Relaxed structures: Fm-3m Pt(111) on Pnma SrV2O6(100)

14 cells of Pt(111) on 2 of SrV2O6(100), with [2-31] along [010]; the film is strained by −1.0% and −1.7% in the plane and +2.0% along its normal. The learned potential PET-MAD placed the film on the substrate, for up to three pairs of terminations. DFT then relaxed up to 6 Å on each side of the interface, with the rest of the substrate held and the rest of the film rigid, and the same atoms of each slab alone.

The interface (O96Pt84Sr16V32), relaxed in r2SCAN+rVV10:
228
Lattice="7.2916 0 0 0 12.5364 0 0 0 50.4" pbc="T T F"
O 2.731 7.79 7.248
O 6.376 7.79 7.248
V 2.733 8.053 8.797
V 6.379 8.053 8.797
O 2.732 9.717 9.091
O 6.378 9.717 9.091
O 0.909 7.604 9.223
O 4.555 7.604 9.223
O 2.734 0.281 9.863
O 6.38 0.281 9.863
Sr 0.91 11.001 10.187
Sr 4.555 11.001 10.187
O 2.733 7.029 10.676
O 6.379 7.029 10.676
O 2.738 2.771 10.886
O 6.384 2.771 10.886
V 0.913 7.399 11.139
V 4.559 7.399 11.139
V 2.734 1.184 11.253
V 6.38 1.184 11.253
O 0.915 8.892 11.733
O 4.561 8.892 11.733
O 0.911 0.877 11.776
O 4.557 0.877 11.776
O 2.733 11.16 12.022
O 6.379 11.16 12.022
Sr 2.733 4.689 12.497
Sr 6.379 4.689 12.497
O 0.912 6.295 12.458
O 4.558 6.295 12.458
O 2.733 1.16 13.332
O 6.379 1.16 13.332
O 0.911 3.212 13.428
O 4.557 3.212 13.428
V 0.909 1.587 13.691
V 4.555 1.587 13.691
V 2.734 10.917 13.655
V 6.379 10.917 13.655
O 2.735 9.302 13.976
O 6.381 9.302 13.976
O 0.912 11.394 13.982
O 4.557 11.394 13.982
O 2.734 5.989 14.653
O 6.38 5.989 14.653
Sr 0.911 7.787 14.924
Sr 4.557 7.787 14.924
O 0.911 1.328 15.339
O 4.557 1.328 15.339
O 2.734 11.711 15.535
O 6.38 11.711 15.535
O 2.734 3.578 15.753
O 6.38 3.578 15.753
V 0.911 11.422 16.016
V 4.557 11.422 16.016
V 2.734 5.154 16.126
V 6.38 5.154 16.126
O 0.911 9.846 16.388
O 4.557 9.846 16.388
O 0.911 5.443 16.607
O 4.557 5.443 16.607
O 2.734 7.596 16.803
O 6.38 7.596 16.803
Sr 2.734 1.518 17.217
Sr 6.38 1.518 17.217
O 0.911 12.257 17.489
O 4.557 12.257 17.489
O 0.911 3.062 18.223
O 4.557 3.062 18.223
O 2.734 5.152 18.173
O 6.38 5.152 18.173
V 0.911 4.686 18.518
V 4.557 4.686 18.518
V 2.734 7.85 18.456
V 6.38 7.85 18.456
O 0.911 7.384 18.8
O 4.557 7.384 18.8
O 2.734 9.475 18.751
O 6.38 9.475 18.751
O 2.734 0.279 19.485
O 6.38 0.279 19.485
Sr 0.911 11.018 19.756
Sr 4.557 11.018 19.756
O 0.911 4.941 20.171
O 4.557 4.941 20.171
O 2.734 7.093 20.366
O 6.38 7.093 20.366
O 2.734 2.69 20.585
O 6.38 2.69 20.585
V 0.911 7.383 20.848
V 4.557 7.383 20.848
V 2.734 1.114 20.957
V 6.38 1.114 20.957
O 0.911 8.958 21.22
O 4.557 8.958 21.22
O 0.911 0.825 21.438
O 4.557 0.825 21.438
O 2.734 11.209 21.634
O 6.38 11.209 21.634
Sr 2.734 4.75 22.049
Sr 6.38 4.75 22.049
O 0.911 6.547 22.32
O 4.557 6.547 22.32
O 2.737 1.113 23.006
O 6.379 1.119 23.006
O 0.918 3.219 23
O 4.552 3.222 22.995
V 0.913 1.605 23.335
V 4.557 1.61 23.33
V 2.729 11.001 23.285
V 6.387 10.999 23.286
O 2.705 9.372 23.564
O 6.411 9.37 23.564
O 4.558 11.409 23.658
O 0.913 11.451 23.656
Sr 0.914 7.894 24.43
Sr 4.556 7.953 24.365
O 2.762 6.27 24.526
O 6.354 6.288 24.52
O 0.914 1.393 24.983
O 4.558 1.392 24.981
O 2.748 3.651 25.215
O 6.369 3.652 25.16
O 2.738 11.689 25.24
O 6.38 11.689 25.235
V 0.912 11.371 25.74
V 4.56 11.361 25.741
V 2.736 5.144 25.806
V 6.381 5.134 25.777
O 0.912 9.781 26.086
O 4.559 9.773 26.089
O 0.914 5.481 26.262
O 4.556 5.475 26.317
Sr 2.751 1.466 26.786
Sr 6.371 1.479 26.785
O 0.909 12.263 27.144
O 4.564 12.256 27.145
O 6.398 4.933 27.679
O 0.923 2.845 27.787
O 2.718 4.973 27.755
O 4.559 2.908 27.964
V 0.908 4.482 28.066
V 4.564 4.568 28.101
O 0.774 4.705 29.681
O 4.689 5.102 29.65
Pt 3.55 0.846 31.625
Pt 0.946 1.722 31.623
Pt 0.439 4.443 31.628
Pt 5.102 5.348 31.603
Pt 6.659 9.844 31.637
Pt 4.059 10.729 31.634
Pt 1.464 11.616 31.634
Pt 6.155 12.5 31.623
Pt 5.615 2.605 31.657
Pt 3.023 3.505 31.726
Pt 2.502 6.294 31.723
Pt 7.194 7.2 31.676
Pt 4.58 8.075 31.666
Pt 1.978 8.956 31.654
Pt 7.149 2.953 33.901
Pt 6.592 5.633 33.874
Pt 0.355 0.258 33.958
Pt 5.047 1.153 33.972
Pt 2.445 2.033 33.975
Pt 4.533 3.833 33.969
Pt 1.928 4.746 33.97
Pt 4.018 6.533 33.971
Pt 1.398 7.438 33.994
Pt 6.086 8.335 33.975
Pt 3.483 9.221 33.978
Pt 0.874 10.117 33.961
Pt 5.563 11.013 33.953
Pt 2.96 11.894 33.955
Pt 1.89 0.54 36.233
Pt 6.581 1.448 36.229
Pt 1.357 3.226 36.225
Pt 6.054 4.124 36.205
Pt 3.44 5.011 36.249
Pt 0.826 5.905 36.224
Pt 5.532 6.793 36.229
Pt 0.323 8.596 36.242
Pt 5.011 9.49 36.243
Pt 2.404 10.386 36.24
Pt 7.091 11.288 36.235
Pt 4.494 12.184 36.232
Pt 3.972 2.335 36.253
Pt 2.929 7.692 36.251
Pt 3.416 0.806 38.512
Pt 0.812 1.701 38.512
Pt 5.5 2.597 38.512
Pt 2.896 3.492 38.512
Pt 0.291 4.388 38.512
Pt 4.979 5.283 38.512
Pt 2.375 6.179 38.512
Pt 7.062 7.074 38.512
Pt 4.458 7.97 38.512
Pt 1.854 8.865 38.512
Pt 6.541 9.761 38.512
Pt 3.937 10.656 38.512
Pt 1.333 11.552 38.512
Pt 6.02 12.447 38.512
Pt 0.291 0.206 40.807
Pt 4.979 1.102 40.807
Pt 2.375 1.997 40.807
Pt 7.062 2.893 40.807
Pt 4.458 3.788 40.807
Pt 1.854 4.684 40.807
Pt 6.541 5.579 40.807
Pt 3.937 6.474 40.807
Pt 1.333 7.37 40.807
Pt 6.021 8.265 40.807
Pt 3.417 9.161 40.807
Pt 0.812 10.056 40.807
Pt 5.5 10.952 40.807
Pt 2.896 11.847 40.807
Pt 1.853 0.506 43.142
Pt 6.541 1.402 43.142
Pt 3.937 2.297 43.142
Pt 1.332 3.193 43.142
Pt 6.02 4.088 43.142
Pt 3.416 4.984 43.142
Pt 0.812 5.879 43.142
Pt 5.499 6.775 43.142
Pt 2.895 7.67 43.142
Pt 0.291 8.566 43.142
Pt 4.978 9.461 43.142
Pt 2.374 10.357 43.142
Pt 7.061 11.252 43.142
Pt 4.457 12.148 43.142

The strained slab of Fm-3m Pt(111) alone (Pt84), relaxed in r2SCAN+rVV10:
84
Lattice="7.2916 0 0 0 12.5364 0 0 0 25.6" pbc="T T F"
Pt 6.118 0.056 7.097
Pt 3.514 0.952 7.097
Pt 0.91 1.847 7.097
Pt 5.597 2.743 7.097
Pt 2.993 3.638 7.097
Pt 0.389 4.533 7.097
Pt 5.077 5.429 7.097
Pt 2.473 6.324 7.097
Pt 7.16 7.22 7.097
Pt 4.556 8.115 7.097
Pt 1.952 9.011 7.097
Pt 6.639 9.906 7.097
Pt 4.035 10.802 7.097
Pt 1.431 11.697 7.097
Pt 0.378 0.337 9.403
Pt 5.066 1.232 9.403
Pt 2.462 2.127 9.403
Pt 7.149 3.023 9.403
Pt 4.545 3.919 9.403
Pt 1.941 4.814 9.403
Pt 6.628 5.709 9.403
Pt 4.024 6.605 9.403
Pt 1.42 7.5 9.403
Pt 6.107 8.396 9.403
Pt 3.503 9.291 9.403
Pt 0.899 10.187 9.403
Pt 5.587 11.082 9.403
Pt 2.982 11.978 9.403
Pt 1.923 0.612 11.674
Pt 6.611 1.507 11.674
Pt 4.006 2.402 11.674
Pt 1.402 3.298 11.674
Pt 6.09 4.193 11.674
Pt 3.486 5.089 11.674
Pt 0.881 5.984 11.674
Pt 5.569 6.88 11.674
Pt 2.965 7.775 11.674
Pt 0.361 8.671 11.674
Pt 5.048 9.566 11.674
Pt 2.444 10.462 11.674
Pt 7.131 11.357 11.674
Pt 4.527 12.252 11.674
Pt 3.462 0.878 13.946
Pt 0.858 1.773 13.946
Pt 5.545 2.669 13.946
Pt 2.941 3.564 13.946
Pt 0.337 4.46 13.946
Pt 5.025 5.355 13.946
Pt 2.42 6.251 13.946
Pt 7.108 7.146 13.946
Pt 4.504 8.042 13.946
Pt 1.9 8.937 13.946
Pt 6.587 9.832 13.946
Pt 3.983 10.728 13.946
Pt 1.379 11.623 13.946
Pt 6.066 12.519 13.946
Pt 0.337 0.278 16.241
Pt 5.025 1.174 16.241
Pt 2.421 2.069 16.241
Pt 7.108 2.965 16.241
Pt 4.504 3.86 16.241
Pt 1.9 4.756 16.241
Pt 6.587 5.651 16.241
Pt 3.983 6.547 16.241
Pt 1.379 7.442 16.241
Pt 6.066 8.337 16.241
Pt 3.462 9.233 16.241
Pt 0.858 10.128 16.241
Pt 5.546 11.024 16.241
Pt 2.942 11.919 16.241
Pt 1.899 0.579 18.576
Pt 6.586 1.474 18.576
Pt 3.982 2.369 18.576
Pt 1.378 3.265 18.576
Pt 6.066 4.16 18.576
Pt 3.461 5.056 18.576
Pt 0.857 5.951 18.576
Pt 5.545 6.847 18.576
Pt 2.941 7.742 18.576
Pt 0.337 8.638 18.576
Pt 5.024 9.533 18.576
Pt 2.42 10.428 18.576
Pt 7.107 11.324 18.576
Pt 4.503 12.22 18.576
